Relaxed structures from a DFT study of Al substituting for Ru at the coincidence interface of RuAl(110) with Ti(0001)

They can include metastable forms and reference structures, such as a clean host or a free molecule. Learned potentials proposed many of the starting structures, and made any amorphous part.

A periodic cell (Al61Ru59Ti72), relaxed in r2SCAN with the first 38 atoms held:
192
Lattice="8.9482 4.2182 0 -2.9827 12.6547 0 -0.1492 -0.9537 22.2344" pbc="T T T"
Ti 2.856 1.254 19.24
Ti 2.778 13.701 19.25
Ti -0.05 1.439 19.283
Ti -1.22 3.969 19.327
Ti 4.975 8.47 19.323
Ti 6.72 10.925 19.283
Ti 3.974 11.203 19.319
Ti 5.659 13.474 19.33
Ti 6.041 5.853 19.366
Ti 3.259 6.085 19.406
Ti 0.498 6.358 19.377
Ti 2.273 8.807 19.404
Ti -0.477 9.043 19.405
Ti 7.348 3.346 19.546
Ti 4.458 3.516 19.536
Ti 1.592 3.727 19.467
Ti 1.17 11.446 19.471
Ti -1.696 11.624 19.53
Ru 5.856 7.551 21.419
Ru 5.816 11.782 21.43
Ru -0.094 3.385 21.458
Ru 2.894 3.369 21.535
Ru -0.136 7.584 21.454
Ru 2.866 7.565 21.456
Ru -0.166 11.747 21.544
Ru 2.815 11.728 21.479
Ru -0.139 -0.886 21.566
Ru 5.859 3.344 21.566
Al 1.38 1.241 21.705
Al 4.337 1.221 21.696
Al -1.605 5.46 21.748
Al 4.301 13.88 21.736
Al 4.407 5.44 21.793
Al 7.379 5.45 21.752
Al 1.424 5.458 21.792
Al -1.681 9.682 21.786
Al 1.304 9.677 21.804
Al 4.324 9.673 21.759
Ru 0.035 2.192 1.522
Ru 3.003 2.187 1.505
Al 1.522 4.296 1.515
Al 4.503 4.287 1.54
Al 7.459 4.288 1.525
Ru 0.024 6.406 1.543
Ru 6.009 6.411 1.547
Al -1.483 8.505 1.5
Al 1.51 8.507 1.507
Al 4.498 8.509 1.495
Al 7.499 8.516 1.49
Ru 5.989 10.61 1.531
Al -1.474 12.729 1.529
Al 1.494 12.723 1.505
Al 4.502 12.72 1.471
Ru 2.987 14.823 1.513
Ru 5.963 14.827 1.539
Ru 3.023 6.395 1.562
Ru 0 10.606 1.563
Ru 3 10.613 1.552
Ru -0.012 0.067 3.584
Ru 0.032 4.288 3.62
Ru 3.007 4.283 3.636
Ru 5.981 4.285 3.635
Ru 0.014 8.507 3.627
Ru 2.999 8.505 3.618
Ru 5.995 8.507 3.605
Ru 0.015 12.72 3.618
Ru 3.029 12.712 3.566
Ru 5.986 12.715 3.616
Al 1.522 2.176 3.655
Al 4.488 2.173 3.652
Al -1.465 6.395 3.668
Al 1.514 6.398 3.671
Al 4.504 6.397 3.673
Al 7.484 6.402 3.66
Al -1.482 10.612 3.682
Al 1.498 10.61 3.682
Al 4.502 10.603 3.669
Al 4.484 14.828 3.657
Al -1.577 12.721 5.594
Al 1.599 12.722 5.579
Al 1.532 4.277 5.735
Al 4.501 4.278 5.749
Al 7.49 4.282 5.741
Al -1.472 8.514 5.737
Al 1.497 8.517 5.734
Al 4.506 8.502 5.709
Al 7.486 8.508 5.711
Al 4.472 12.715 5.714
Ru 3.006 2.093 5.838
Ru 0.021 2.179 5.756
Ru 0.027 6.402 5.775
Ru 3.006 6.395 5.771
Ru 5.991 6.393 5.765
Ru 3.002 10.602 5.772
Ru 5.99 10.614 5.772
Ru 3.004 14.832 5.757
Ru 5.975 14.818 5.77
Ru 0.012 10.703 5.873
Al -0.012 12.737 7.715
Al 1.441 2.29 7.844
Ru 0.026 4.327 7.847
Ru 3.024 8.453 7.841
Ru 6.003 8.496 7.828
Ru 2.842 12.707 7.845
Ru 0.154 0.049 7.888
Al 4.572 2.291 7.851
Ru 3.031 4.292 7.884
Ru 6.05 4.31 7.891
Al -1.482 6.396 7.893
Al 1.527 6.387 7.899
Al 4.524 6.374 7.882
Al 7.511 6.398 7.856
Ru 0.006 8.488 7.879
Al -1.562 10.482 7.903
Al 1.567 10.489 7.908
Al 4.463 10.583 7.882
Ru 5.921 12.676 7.851
Al 4.484 14.819 7.862
Al 4.548 8.468 9.836
Al 7.532 8.483 9.841
Al 4.38 12.697 9.823
Al 1.558 4.267 9.875
Al 4.529 4.276 9.917
Al 7.5 4.258 9.931
Al -1.528 8.454 9.876
Al 1.55 8.453 9.867
Al 1.466 12.687 9.943
Ru 2.984 2.095 9.989
Al -1.564 12.665 10.018
Ru 0.047 2.181 10.059
Ru 6.038 6.416 10.104
Ru -0.005 10.566 10.15
Ru 5.936 14.74 10.121
Ru 2.959 14.8 10.066
Ru 0.03 6.378 10.202
Ru 3.047 6.393 10.182
Ru 2.976 10.585 10.165
Ru 5.96 10.572 10.169
Ti 4.403 2.038 12.079
Ti 1.519 2.193 12.072
Ti 7.573 6.59 12.111
Ti 4.292 14.5 12.147
Ti 4.721 6.771 12.205
Ti 6.374 9.173 12.219
Ti 3.647 9.433 12.243
Ti 0.933 9.794 12.239
Ti 5.436 11.906 12.22
Ti 0.237 4.735 12.268
Ti 1.924 7.034 12.341
Ti -0.817 7.296 12.344
Ti -1.831 10.078 12.253
Ti 2.671 12.144 12.279
Ti -0.14 12.375 12.318
Ti -0.069 -0.088 12.411
Ti 5.998 4.303 12.383
Ti 3.091 4.532 12.35
Ti 2.897 1.318 14.513
Ti 0.063 1.547 14.544
Ti 5.56 13.476 14.523
Ti 2.739 13.739 14.507
Ti 4.526 3.612 14.639
Ti 1.684 3.826 14.612
Ti -1.137 4.055 14.583
Ti 6.193 5.954 14.571
Ti 3.374 6.16 14.626
Ti 5.01 8.469 14.598
Ti 2.206 8.727 14.613
Ti -0.578 8.988 14.566
Ti 6.672 10.836 14.598
Ti 3.907 11.1 14.57
Ti 1.1 11.342 14.607
Ti 7.379 3.384 14.664
Ti 0.559 6.365 14.655
Ti -1.7 11.604 14.652
Ti 4.339 1.971 16.98
Ti 1.474 2.189 16.99
Ti 7.588 6.622 16.992
Ti 4.803 6.866 17.03
Ti -0.784 7.397 17.02
Ti 6.475 9.258 17.018
Ti 3.677 9.511 17.002
Ti 0.882 9.742 17.033
Ti -1.915 9.953 17.031
Ti 5.333 11.856 16.979
Ti 2.515 12.056 17.018
Ti 4.212 14.396 17.002
Ti -0.13 -0.183 17.104
Ti 5.975 4.26 17.119
Ti 3.145 4.501 17.119
Ti 0.339 4.763 17.077
Ti 2.014 7.139 17.071
Ti -0.288 12.262 17.068

A periodic cell (Al61Ru59Ti72), relaxed in r2SCAN with the first 38 atoms held:
192
Lattice="8.9482 4.2182 0 -2.9827 12.6547 0 -0.1492 -0.9537 22.2344" pbc="T T T"
Ti 2.856 1.254 19.24
Ti 2.778 13.701 19.25
Ti -0.05 1.439 19.283
Ti -1.22 3.969 19.327
Ti 4.975 8.47 19.323
Ti 6.72 10.925 19.283
Ti 3.974 11.203 19.319
Ti 5.659 13.474 19.33
Ti 6.041 5.853 19.366
Ti 3.259 6.085 19.406
Ti 0.498 6.358 19.377
Ti 2.273 8.807 19.404
Ti -0.477 9.043 19.405
Ti 7.348 3.346 19.546
Ti 4.458 3.516 19.536
Ti 1.592 3.727 19.467
Ti 1.17 11.446 19.471
Ti -1.696 11.624 19.53
Ru 5.856 7.551 21.419
Ru 5.816 11.782 21.43
Ru -0.094 3.385 21.458
Ru 2.894 3.369 21.535
Ru -0.136 7.584 21.454
Ru 2.866 7.565 21.456
Ru -0.166 11.747 21.544
Ru 2.815 11.728 21.479
Ru -0.139 -0.886 21.566
Ru 5.859 3.344 21.566
Al 1.38 1.241 21.705
Al 4.337 1.221 21.696
Al -1.605 5.46 21.748
Al 4.301 13.88 21.736
Al 4.407 5.44 21.793
Al 7.379 5.45 21.752
Al 1.424 5.458 21.792
Al -1.681 9.682 21.786
Al 1.304 9.677 21.804
Al 4.324 9.673 21.759
Ru 0.036 2.199 1.523
Ru 3.006 2.179 1.506
Al 1.526 4.295 1.513
Al 4.499 4.289 1.536
Al 7.486 4.294 1.545
Ru 0.026 6.396 1.54
Ru 6.013 6.405 1.546
Al -1.476 8.51 1.482
Al 1.502 8.511 1.488
Al 4.529 8.515 1.469
Al 7.494 8.517 1.493
Ru 5.99 10.622 1.531
Al -1.481 12.733 1.541
Al 1.502 12.726 1.518
Al 4.461 12.725 1.47
Ru 2.988 14.833 1.514
Ru 5.961 14.831 1.54
Ru 3.024 6.403 1.561
Ru 0 10.623 1.562
Ru 2.999 10.616 1.551
Ru 0.025 0.071 3.637
Al 1.52 2.183 3.648
Al 4.49 2.18 3.649
Ru 0.029 4.298 3.623
Ru 3.004 4.292 3.631
Ru 5.989 4.289 3.626
Ru 0.018 8.506 3.599
Ru 3.039 8.509 3.556
Ru 6.003 8.514 3.612
Ru 0.018 12.721 3.634
Ru 2.993 12.723 3.619
Ru 5.951 12.724 3.558
Al -1.464 6.402 3.675
Al 1.511 6.402 3.676
Al 4.514 6.397 3.671
Al 7.494 6.403 3.662
Al -1.479 10.615 3.678
Al 1.503 10.614 3.683
Al 4.498 10.616 3.671
Al 4.48 14.839 3.659
Al -1.574 8.509 5.571
Al 1.616 8.512 5.568
Al 1.512 4.309 5.739
Al 4.509 4.29 5.732
Al 7.469 4.295 5.734
Al 4.481 8.513 5.706
Al 7.5 8.529 5.728
Al -1.465 12.712 5.743
Al 1.497 12.711 5.731
Al 4.512 12.728 5.71
Ru 0.03 2.19 5.757
Ru 3.003 2.18 5.755
Ru 3.013 6.398 5.768
Ru 5.993 6.41 5.761
Ru 3.006 10.621 5.777
Ru 5.987 10.617 5.777
Ru 3.002 14.833 5.757
Ru 5.98 14.841 5.769
Ru 0.029 6.504 5.87
Ru 0.016 10.514 5.869
Al 0.023 8.505 7.682
Al 1.516 2.182 7.846
Al 4.51 2.172 7.847
Ru 5.947 8.48 7.821
Ru 3.046 12.754 7.825
Ru -0.008 0.101 7.865
Ru 0.035 4.3 7.87
Ru 3.042 4.262 7.865
Ru 5.991 4.293 7.882
Al -1.535 6.292 7.905
Al 1.593 6.291 7.913
Al 4.479 6.388 7.877
Al 7.473 6.41 7.851
Ru 2.861 8.502 7.854
Al 4.496 10.615 7.886
Al -1.541 10.724 7.914
Al 1.578 10.721 7.911
Ru 0.015 12.719 7.871
Ru 6.127 12.734 7.859
Al 4.515 14.848 7.874
Al 4.506 8.496 9.811
Al 7.491 8.469 9.826
Al 4.48 12.725 9.82
Al 1.509 12.765 9.829
Al 1.594 4.259 9.875
Al 4.516 4.291 9.928
Al 7.468 4.293 9.927
Al -1.543 12.761 9.872
Al -1.519 8.493 9.986
Al 1.557 8.503 9.987
Ru 0.029 2.207 10.064
Ru 3.002 2.165 10.059
Ru 6.005 6.425 10.088
Ru 2.992 14.821 10.083
Ru 0.038 6.345 10.204
Ru 3.023 6.424 10.159
Ru 2.984 10.631 10.162
Ru 5.995 10.573 10.157
Ru 0.006 10.677 10.236
Ru 5.977 14.806 10.158
Ti 4.405 2.025 12.091
Ti 1.511 2.2 12.083
Ti 7.572 6.584 12.106
Ti 4.297 14.482 12.149
Ti 0.211 4.756 12.218
Ti 4.718 6.759 12.178
Ti 6.352 9.173 12.215
Ti 3.616 9.4 12.235
Ti 5.416 11.886 12.247
Ti 2.647 12.125 12.224
Ti -0.149 12.323 12.216
Ti -1.846 10.017 12.334
Ti -0.033 -0.11 12.352
Ti 6.005 4.294 12.388
Ti 3.096 4.513 12.364
Ti 1.936 7.009 12.368
Ti -0.816 7.297 12.369
Ti 0.926 9.743 12.358
Ti 2.889 1.29 14.505
Ti 0.048 1.524 14.538
Ti 2.747 13.721 14.507
Ti 7.403 3.366 14.637
Ti 4.526 3.586 14.64
Ti 1.674 3.818 14.605
Ti -1.135 4.046 14.571
Ti 6.186 5.951 14.567
Ti 3.387 6.142 14.634
Ti 5.003 8.457 14.588
Ti -0.582 8.956 14.625
Ti 6.666 10.829 14.603
Ti 3.883 11.076 14.552
Ti 1.086 11.368 14.617
Ti -1.685 11.606 14.641
Ti 5.542 13.456 14.553
Ti 0.556 6.347 14.655
Ti 2.217 8.707 14.652
Ti 4.332 1.959 16.978
Ti 1.473 2.181 16.984
Ti 7.587 6.619 16.99
Ti 4.799 6.863 17.028
Ti -0.784 7.388 17.03
Ti 6.477 9.249 17.016
Ti 3.686 9.51 17.006
Ti -1.916 9.956 17.046
Ti 5.332 11.851 16.982
Ti 2.521 12.057 17.012
Ti 4.204 14.401 17.009
Ti -0.133 -0.186 17.098
Ti 5.975 4.257 17.113
Ti 3.144 4.494 17.118
Ti 0.339 4.755 17.072
Ti 2.009 7.131 17.075
Ti 0.889 9.749 17.051
Ti -0.29 12.263 17.063

A periodic cell (Al61Ru59Ti72), relaxed in r2SCAN with the first 38 atoms held:
192
Lattice="8.9482 4.2182 0 -2.9827 12.6547 0 -0.1492 -0.9537 22.2344" pbc="T T T"
Ti 2.856 1.254 19.24
Ti 2.778 13.701 19.25
Ti -0.05 1.439 19.283
Ti -1.22 3.969 19.327
Ti 4.975 8.47 19.323
Ti 6.72 10.925 19.283
Ti 3.974 11.203 19.319
Ti 5.659 13.474 19.33
Ti 6.041 5.853 19.366
Ti 3.259 6.085 19.406
Ti 0.498 6.358 19.377
Ti 2.273 8.807 19.404
Ti -0.477 9.043 19.405
Ti 7.348 3.346 19.546
Ti 4.458 3.516 19.536
Ti 1.592 3.727 19.467
Ti 1.17 11.446 19.471
Ti -1.696 11.624 19.53
Ru 5.856 7.551 21.419
Ru 5.816 11.782 21.43
Ru -0.094 3.385 21.458
Ru 2.894 3.369 21.535
Ru -0.136 7.584 21.454
Ru 2.866 7.565 21.456
Ru -0.166 11.747 21.544
Ru 2.815 11.728 21.479
Ru -0.139 -0.886 21.566
Ru 5.859 3.344 21.566
Al 1.38 1.241 21.705
Al 4.337 1.221 21.696
Al -1.605 5.46 21.748
Al 4.301 13.88 21.736
Al 4.407 5.44 21.793
Al 7.379 5.45 21.752
Al 1.424 5.458 21.792
Al -1.681 9.682 21.786
Al 1.304 9.677 21.804
Al 4.324 9.673 21.759
Ru 0.039 2.19 1.52
Ru 3.006 2.179 1.505
Al 1.525 4.294 1.512
Al 4.505 4.287 1.536
Al 7.482 4.288 1.545
Ru 0.026 6.4 1.531
Ru 6.016 6.405 1.542
Al -1.482 8.507 1.497
Al 1.511 8.509 1.502
Al 4.506 8.512 1.494
Al 7.495 8.515 1.491
Ru 2.997 10.616 1.547
Ru 5.988 10.617 1.527
Al -1.479 12.728 1.542
Al 1.502 12.724 1.516
Al 4.482 12.722 1.493
Ru 2.99 14.825 1.516
Ru 5.962 14.828 1.542
Ru 3.026 6.401 1.554
Ru 0 10.615 1.563
Ru 0.021 0.068 3.638
Al 1.523 2.175 3.649
Al 4.49 2.174 3.648
Ru 0.031 4.284 3.616
Ru 3.01 4.284 3.627
Ru 5.993 4.28 3.631
Al -1.463 6.398 3.646
Al 1.517 6.397 3.648
Al 4.525 6.397 3.646
Ru 0.021 8.509 3.615
Ru 3.007 8.505 3.613
Ru 5.999 8.511 3.608
Al 4.482 10.613 3.647
Ru 0.019 12.717 3.632
Ru 2.997 12.722 3.617
Ru 5.981 12.72 3.612
Al 7.494 6.397 3.66
Al -1.484 10.611 3.676
Al 1.51 10.61 3.677
Al 4.489 14.829 3.661
Al 1.523 4.289 5.735
Al 4.51 4.28 5.737
Al 7.477 4.286 5.748
Ru 0.033 6.398 5.739
Ru 3.041 6.395 5.718
Al -1.462 8.5 5.724
Al 1.514 8.503 5.734
Al 4.503 8.506 5.717
Al 7.496 8.51 5.722
Ru 5.965 10.617 5.721
Al -1.48 12.718 5.74
Al 1.503 12.716 5.726
Al 4.487 12.724 5.716
Ru 0.03 2.187 5.76
Ru 3.004 2.175 5.76
Ru 5.997 6.398 5.757
Ru 0.018 10.599 5.782
Ru 3.003 10.608 5.778
Ru 3.002 14.829 5.759
Ru 5.984 14.827 5.775
Al -1.529 6.392 7.734
Al 1.609 6.4 7.739
Al 1.507 2.177 7.847
Al 7.493 6.392 7.846
Ru 6.003 8.495 7.831
Ru 2.993 12.704 7.834
Ru 5.988 12.723 7.837
Ru 0.01 0.06 7.881
Al 4.494 2.164 7.85
Ru 3.028 4.284 7.868
Ru 5.982 4.287 7.888
Ru 0.053 4.36 7.912
Al 4.496 6.393 7.862
Ru 0.026 8.437 7.934
Ru 3.018 8.506 7.859
Al -1.467 10.6 7.895
Al 1.503 10.594 7.9
Al 4.526 10.606 7.886
Ru 0.003 12.702 7.857
Al 4.479 14.831 7.87
Al 7.474 8.388 9.833
Al 4.556 8.502 9.84
Al 1.468 12.702 9.845
Al 4.468 12.736 9.822
Al 1.621 4.183 9.888
Al 4.493 4.272 9.94
Al 7.449 4.283 9.93
Al 0.059 6.42 9.901
Al -1.564 8.582 9.888
Al 1.615 8.612 9.903
Al -1.511 12.71 9.889
Ru 3 2.124 10.057
Ru 0.025 2.183 10.068
Ru 2.927 6.419 10.15
Ru 5.975 6.397 10.082
Ru 2.963 14.798 10.08
Ru 5.935 14.829 10.141
Ru 0.005 10.587 10.212
Ru 6.189 10.568 10.17
Ru 3.082 10.651 10.177
Ti 4.404 2.032 12.094
Ti 1.499 2.213 12.094
Ti 7.556 6.585 12.118
Ti 4.293 14.502 12.137
Ti 4.671 6.743 12.152
Ti 6.345 9.138 12.238
Ti 5.431 11.882 12.227
Ti 2.667 12.151 12.235
Ti 0.215 4.763 12.256
Ti 1.902 7.062 12.308
Ti 3.629 9.429 12.265
Ti 0.937 9.796 12.35
Ti -1.837 10.061 12.285
Ti -0.154 12.381 12.291
Ti -0.047 -0.087 12.36
Ti 5.982 4.302 12.392
Ti 3.067 4.497 12.384
Ti -0.816 7.417 12.396
Ti 2.881 1.332 14.517
Ti 0.042 1.536 14.543
Ti 5.556 13.471 14.523
Ti 2.744 13.741 14.51
Ti 7.391 3.392 14.643
Ti 1.651 3.834 14.623
Ti -1.138 4.066 14.579
Ti 6.165 5.969 14.557
Ti 3.358 6.165 14.621
Ti 0.541 6.371 14.618
Ti 4.995 8.464 14.607
Ti 2.196 8.72 14.644
Ti -0.586 9.017 14.629
Ti 6.662 10.841 14.581
Ti 3.888 11.105 14.566
Ti 1.104 11.389 14.627
Ti -1.702 11.619 14.647
Ti 4.522 3.613 14.655
Ti 4.333 1.968 16.981
Ti 1.466 2.191 16.993
Ti 7.58 6.627 16.988
Ti 4.792 6.865 17.022
Ti -0.784 7.394 17.027
Ti 6.469 9.258 17.021
Ti 3.679 9.515 17.003
Ti -1.923 9.964 17.044
Ti 5.333 11.859 16.976
Ti 2.519 12.066 17.018
Ti 4.206 14.404 16.998
Ti -0.135 -0.178 17.102
Ti 5.976 4.263 17.115
Ti 3.142 4.5 17.122
Ti 0.334 4.772 17.072
Ti 2.001 7.133 17.058
Ti 0.889 9.757 17.054
Ti -0.295 12.266 17.069

A periodic cell (Al61Ru59Ti72), relaxed in r2SCAN with the first 38 atoms held:
192
Lattice="8.9482 4.2182 0 -2.9827 12.6547 0 -0.1492 -0.9537 22.2344" pbc="T T T"
Ti 2.856 1.254 19.24
Ti 2.778 13.701 19.25
Ti -0.05 1.439 19.283
Ti -1.22 3.969 19.327
Ti 4.975 8.47 19.323
Ti 6.72 10.925 19.283
Ti 3.974 11.203 19.319
Ti 5.659 13.474 19.33
Ti 6.041 5.853 19.366
Ti 3.259 6.085 19.406
Ti 0.498 6.358 19.377
Ti 2.273 8.807 19.404
Ti -0.477 9.043 19.405
Ti 7.348 3.346 19.546
Ti 4.458 3.516 19.536
Ti 1.592 3.727 19.467
Ti 1.17 11.446 19.471
Ti -1.696 11.624 19.53
Ru 5.856 7.551 21.419
Ru 5.816 11.782 21.43
Ru -0.094 3.385 21.458
Ru 2.894 3.369 21.535
Ru -0.136 7.584 21.454
Ru 2.866 7.565 21.456
Ru -0.166 11.747 21.544
Ru 2.815 11.728 21.479
Ru -0.139 -0.886 21.566
Ru 5.859 3.344 21.566
Al 1.38 1.241 21.705
Al 4.337 1.221 21.696
Al -1.605 5.46 21.748
Al 4.301 13.88 21.736
Al 4.407 5.44 21.793
Al 7.379 5.45 21.752
Al 1.424 5.458 21.792
Al -1.681 9.682 21.786
Al 1.304 9.677 21.804
Al 4.324 9.673 21.759
Ru 0.041 2.189 1.515
Ru 3.006 2.179 1.504
Al 1.527 4.294 1.513
Al 4.504 4.287 1.538
Al 7.478 4.287 1.544
Ru 0.025 6.4 1.534
Ru 6.012 6.405 1.542
Al -1.484 8.505 1.495
Al 1.514 8.51 1.506
Al 4.503 8.511 1.494
Al 7.492 8.514 1.49
Ru 5.983 10.616 1.525
Al -1.477 12.727 1.538
Al 1.503 12.722 1.517
Al 4.479 12.721 1.493
Ru 2.99 14.823 1.514
Ru 5.962 14.825 1.542
Ru 3.024 6.401 1.552
Ru 0 10.615 1.564
Ru 3 10.617 1.553
Ru 0.022 0.059 3.629
Al 1.518 2.175 3.648
Al 4.495 2.172 3.648
Ru 0.03 4.291 3.613
Ru 3.009 4.278 3.631
Ru 5.99 4.28 3.631
Al -1.49 6.395 3.637
Al 7.511 6.394 3.635
Ru 0.017 8.5 3.612
Ru 3.011 8.508 3.617
Ru 5.992 8.503 3.608
Ru 0.019 12.719 3.63
Ru 2.999 12.713 3.621
Ru 5.975 12.72 3.61
Al 1.523 6.397 3.651
Al 4.504 6.393 3.653
Al -1.481 10.608 3.674
Al 1.506 10.607 3.679
Al 4.5 10.608 3.673
Al 4.48 14.825 3.661
Al 1.522 4.29 5.732
Al 4.499 4.286 5.746
Al 7.481 4.273 5.737
Ru -0.01 6.399 5.712
Ru 3.014 6.394 5.745
Ru 6.025 6.391 5.709
Al -1.479 8.508 5.716
Al 1.521 8.5 5.723
Al 4.504 8.501 5.73
Al 7.488 8.502 5.713
Al -1.482 12.718 5.736
Al 1.501 12.713 5.725
Al 4.494 12.714 5.722
Ru 0.028 2.176 5.755
Ru 3.005 2.184 5.761
Ru 0.016 10.604 5.781
Ru 3.006 10.597 5.787
Ru 5.992 10.61 5.778
Ru 2.995 14.824 5.764
Ru 5.981 14.823 5.767
Al 1.419 6.398 7.712
Al 4.618 6.402 7.729
Al 1.514 2.167 7.844
Ru 0.033 4.274 7.844
Ru 0.021 8.518 7.847
Ru 6.021 8.512 7.844
Ru 2.989 12.705 7.832
Ru 5.993 12.701 7.847
Ru -0.002 0.054 7.872
Al 4.472 2.173 7.855
Ru 5.991 4.265 7.875
Al -1.427 6.395 7.902
Al 7.471 6.383 7.853
Ru 3.012 8.407 7.936
Al -1.492 10.608 7.895
Al 1.52 10.6 7.897
Al 4.495 10.588 7.895
Ru -0.004 12.705 7.852
Al 4.492 14.808 7.867
Ru 3.021 4.402 7.979
Al 1.457 12.715 9.834
Al 4.459 12.693 9.828
Al 1.449 4.122 9.877
Al 4.583 4.157 9.939
Al 7.445 4.233 9.928
Ti 2.992 6.382 9.894
Al -1.456 8.496 9.869
Al 7.544 8.492 9.86
Al 1.464 8.621 9.879
Al 4.631 8.573 9.881
Al -1.538 12.709 9.883
Ru -0.022 2.136 10.069
Ru 2.974 2.144 10.07
Ru 5.918 6.399 10.128
Ru 2.975 14.748 10.074
Ru 5.948 14.766 10.141
Ru 0.279 6.396 10.175
Ru -0.012 10.646 10.22
Ru 3.019 10.609 10.198
Ru 6.063 10.614 10.17
Ti 4.39 2.047 12.106
Ti 1.491 2.176 12.113
Ti 7.557 6.594 12.128
Ti 4.283 14.504 12.144
Ti 4.711 6.856 12.25
Ti 2.629 12.137 12.23
Ti 3.051 4.534 12.32
Ti 0.269 4.758 12.311
Al 1.941 7.112 12.3
Ti -0.804 7.307 12.316
Ti 6.378 9.19 12.253
Ti 3.632 9.447 12.271
Ti -1.839 10.027 12.262
Ti 5.43 11.89 12.26
Ti -0.151 12.351 12.274
Ti -0.062 -0.104 12.357
Ti 5.966 4.34 12.382
Ti 0.909 9.74 12.354
Ti 2.888 1.291 14.523
Ti 0.043 1.529 14.542
Ti 5.541 13.497 14.544
Ti 2.735 13.733 14.512
Ti 7.364 3.395 14.635
Ti 4.509 3.628 14.627
Ti 1.689 3.792 14.643
Ti -1.134 4.055 14.595
Ti 6.171 5.962 14.594
Ti 3.331 6.163 14.622
Ti 0.57 6.403 14.626
Ti 2.222 8.705 14.619
Ti -0.634 8.991 14.622
Ti 6.702 10.847 14.588
Ti 3.881 11.113 14.582
Ti 1.1 11.365 14.62
Ti -1.704 11.6 14.627
Ti 5.028 8.509 14.654
Ti 4.329 1.977 16.974
Ti 1.467 2.183 16.997
Ti 7.582 6.63 16.992
Ti 4.782 6.866 17.02
Ti 2.011 7.133 17.045
Ti -0.778 7.394 17.025
Ti 6.481 9.263 17.03
Ti 3.676 9.526 17.018
Ti -1.92 9.963 17.044
Ti 5.336 11.86 16.974
Ti 2.514 12.072 17.014
Ti 4.202 14.406 17.006
Ti -0.137 -0.182 17.095
Ti 5.975 4.263 17.116
Ti 3.149 4.514 17.109
Ti 0.339 4.772 17.077
Ti 0.89 9.749 17.052
Ti -0.294 12.26 17.065
